Relaxed surfaces of BaO (Fm-3m)

Miller indices refer to the conventional cell with roughly a = 5.5 Å. A slab's termination, or an adsorbate's site, needn't be the most stable one. Unless it was free, the lattice is the bulk crystal's, which may come from another functional.

A (110) slab (16 Ba and 16 O atoms), relaxed in r2SCAN+rVV10:
32
Lattice="5.5181 0 0 0 7.8038 0 0 0 31.4076" pbc="T T F"
Ba 0 0 8.107
O 2.759 0 8.296
O 0 1.732 9.929
Ba 2.759 1.892 9.89
Ba 2.759 5.911 9.89
O 0 6.072 9.929
O 2.759 0 11.723
Ba 0 3.902 11.662
O 2.759 3.902 11.847
Ba 0 0 11.919
O 0 2.04 13.755
Ba 2.759 1.979 13.758
O 0 5.764 13.755
Ba 2.759 5.825 13.758
O 2.759 0 15.698
Ba 0 3.902 15.657
O 2.759 3.902 15.709
Ba 0 0 15.75
Ba 2.759 1.923 17.649
Ba 2.759 5.881 17.649
O 0 1.862 17.653
O 0 5.942 17.653
Ba 0 3.902 19.489
O 2.759 0 19.561
Ba 0 0 19.746
O 2.759 3.902 19.684
Ba 2.759 2.01 21.518
O 0 2.17 21.478
O 0 5.634 21.478
Ba 2.759 5.794 21.518
O 2.759 3.902 23.111
Ba 0 3.902 23.3

A (310) slab (30 Ba and 30 O atoms), relaxed in r2SCAN+rVV10:
60
Lattice="5.5181 0 0 0 17.4499 0 0 0 28.8874" pbc="T T F"
Ba 0 0.305 7.94
O 2.759 0.329 8.181
Ba 2.759 11.547 8.805
O 0 2.587 8.927
Ba 2.759 2.734 8.861
O 0 11.606 9.008
Ba 0 5.226 9.736
Ba 0 13.967 9.718
O 2.759 13.802 9.784
O 2.759 5.244 9.895
O 0 16.716 10.263
Ba 2.759 16.56 10.357
Ba 2.759 7.75 10.519
O 0 7.668 10.713
Ba 0 10.357 11.216
O 2.759 10.487 11.17
Ba 0 1.729 11.44
O 2.759 1.796 11.383
O 0 4.397 12.242
O 0 13.197 12.226
Ba 2.759 4.334 12.343
Ba 2.759 13.08 12.289
O 2.759 7.096 13.01
Ba 0 15.721 13.132
Ba 0 6.975 13.162
O 2.759 15.694 13.243
Ba 2.759 9.631 13.922
O 0 0.908 14.028
Ba 2.759 0.858 14.034
O 0 9.646 13.959
O 2.759 3.441 14.928
Ba 0 12.23 14.853
O 2.759 12.18 14.86
Ba 0 3.457 14.965
O 0 14.844 15.645
Ba 2.759 6.112 15.726
Ba 2.759 14.816 15.755
O 0 5.991 15.878
Ba 0 8.753 16.545
Ba 0 0.007 16.599
O 2.759 8.69 16.646
O 2.759 17.34 16.662
Ba 2.759 11.358 17.447
O 0 11.291 17.505
O 0 2.6 17.718
Ba 2.759 2.73 17.672
O 2.759 5.419 18.175
Ba 0 5.338 18.368
Ba 0 13.977 18.531
O 2.759 13.821 18.625
O 0 7.843 18.992
O 0 16.735 19.104
Ba 2.759 7.861 19.152
Ba 2.759 16.571 19.17
O 2.759 1.482 19.88
Ba 0 10.354 20.026
O 2.759 10.501 19.961
Ba 0 1.54 20.082
O 0 12.758 20.706
Ba 2.759 12.782 20.948

A (511) slab (30 Ba and 30 O atoms), relaxed in r2SCAN+rVV10:
60
Lattice="7.8038 0 0 -1.951 10.1375 0 0 0 31.7295" pbc="T T F"
Ba 0.009 0.555 7.911
O 1.687 2.119 8.634
O 6.109 2.098 8.653
Ba 3.903 3.626 8.923
Ba -0.009 4.013 9.075
O 2.004 5.688 9.702
O 5.767 5.674 9.689
Ba 3.887 7.446 10.032
Ba 0.047 7.541 10.092
O 5.874 9.494 10.14
O 1.912 9.298 10.775
Ba 1.973 1.11 11.029
Ba 5.801 1.065 11.008
O 3.896 2.994 11.455
O 0.022 3.096 11.635
Ba 5.828 4.857 12.145
Ba 1.985 4.862 12.156
O -0.034 6.818 12.584
O 3.946 6.841 12.617
Ba 1.961 8.633 13.248
Ba 5.849 8.642 13.244
O 1.907 0.386 13.779
O 5.891 0.382 13.797
Ba -0.005 2.258 14.246
Ba 3.904 2.234 14.266
O 5.82 4.133 14.839
O 1.974 4.142 14.882
Ba -0.001 5.984 15.316
Ba 3.904 5.995 15.342
O 1.951 7.885 15.865
O 5.853 7.885 15.865
Ba -0.002 9.774 16.387
Ba 3.903 9.786 16.414
O 3.879 1.49 16.848
O 0.033 1.499 16.891
Ba 1.949 3.398 17.463
Ba 5.858 3.374 17.484
O -0.038 5.25 17.932
O 3.946 5.246 17.95
Ba 1.941 7.137 18.482
Ba 5.857 7.127 18.486
O -0.044 8.929 19.112
O 3.936 8.951 19.146
Ba 0.025 0.775 19.585
Ba 3.868 0.77 19.574
O 5.831 2.536 20.095
O 1.957 2.638 20.275
Ba 3.88 4.522 20.701
Ba 0.052 4.567 20.721
O 1.99 6.472 20.954
O 5.832 6.276 21.589
Ba 3.855 8.229 21.638
Ba 0.015 8.323 21.698
O -1.865 10.096 22.041
O 1.898 10.081 22.028
Ba 5.862 1.619 22.655
Ba 1.95 2.006 22.807
O -0.256 3.534 23.077
O 4.166 3.513 23.096
Ba 5.844 5.077 23.819

A (310) slab (15 Ba and 15 O atoms), relaxed in r2SCAN+rVV10:
30
Lattice="5.5181 0 0 0 8.7249 0 0 0 28.0149" pbc="T T F"
Ba 0 0.243 7.935
O 2.759 0.303 8.124
Ba 2.759 2.697 8.831
O 0 2.541 8.925
Ba 0 5.144 9.712
O 2.759 5.167 9.879
O 0 7.843 10.271
Ba 2.759 7.787 10.348
Ba 0 1.696 11.421
O 2.759 1.819 11.363
O 0 4.419 12.223
Ba 2.759 4.356 12.32
Ba 0 6.994 13.09
O 2.759 7.051 13.11
O 0 0.872 14.007
Ba 2.759 0.872 14.007
O 2.759 3.419 14.904
Ba 0 3.476 14.925
Ba 2.759 6.114 15.695
O 0 6.051 15.792
Ba 0 0.049 16.594
O 2.759 8.651 16.651
O 0 2.627 17.744
Ba 2.759 2.683 17.667
O 2.759 5.303 18.136
Ba 0 5.326 18.303
O 0 7.929 19.089
Ba 2.759 7.773 19.184
O 2.759 1.442 19.891
Ba 0 1.502 20.08

A (210) slab (13 Ba and 13 O atoms), relaxed in r2SCAN+rVV10:
26
Lattice="5.5181 0 0 -2.7591 6.1695 0 0 0 30.6067" pbc="T T F"
Ba 0 0.17 7.978
O 2.759 0.18 8.2
Ba 2.759 2.423 9.223
O 0 2.263 9.268
Ba 0 4.849 10.225
O 2.759 5.048 10.195
O 2.759 1.319 11.579
Ba 0 1.184 11.653
O 0 3.71 12.861
Ba 2.759 3.697 12.857
Ba 0 6.147 14.046
O 2.759 6.126 14.121
Ba 0 2.468 15.303
O 2.759 2.468 15.303
O 0 4.979 16.486
Ba 2.759 4.958 16.561
O 0 1.225 17.745
Ba 2.759 1.238 17.75
O 2.759 3.616 19.028
Ba 0 3.751 18.954
Ba 0 0.087 20.382
O 0 6.057 20.412
O 0 2.673 21.339
Ba 2.759 2.513 21.384
O 2.759 4.755 22.407
Ba 0 4.765 22.628

A (311) slab (18 Ba and 18 O atoms), relaxed in r2SCAN+rVV10:
36
Lattice="6.7583 0 0 2.2528 7.4716 0 0 0 30.774" pbc="T T F"
Ba 2.779 7.375 7.993
O 2.387 1.075 8.95
O 3.614 5.321 8.966
Ba 4.371 2.796 9.48
Ba 5.809 6.384 9.763
O 5.863 0.347 10.019
O 6.668 4.028 10.624
Ba 1.085 1.757 11.148
Ba 2.262 5.395 11.181
O 3.426 3.032 11.91
O 4.61 6.774 12.1
Ba 4.49 0.709 12.938
Ba 5.616 4.379 12.939
O 6.765 1.999 13.768
O 7.886 5.813 13.759
Ba 2.226 3.403 14.545
Ba 3.375 7.133 14.507
O 3.379 1.019 15.387
O 4.506 4.755 15.387
Ba 6.785 6.106 16.229
Ba 5.636 2.377 16.267
O 6.752 0.038 17.006
O 1.125 3.697 17.015
Ba 2.268 1.329 17.836
Ba 3.395 5.13 17.835
O 4.401 2.735 18.674
O 5.585 6.477 18.864
Ba 5.673 0.281 19.626
Ba 6.75 4.114 19.593
O 2.343 5.482 20.15
O 0.896 1.69 20.755
Ba 3.202 3.126 21.011
Ba 4.64 6.713 21.294
O 4.371 0.963 21.824
O 5.397 4.189 21.808
Ba 6.232 2.134 22.781
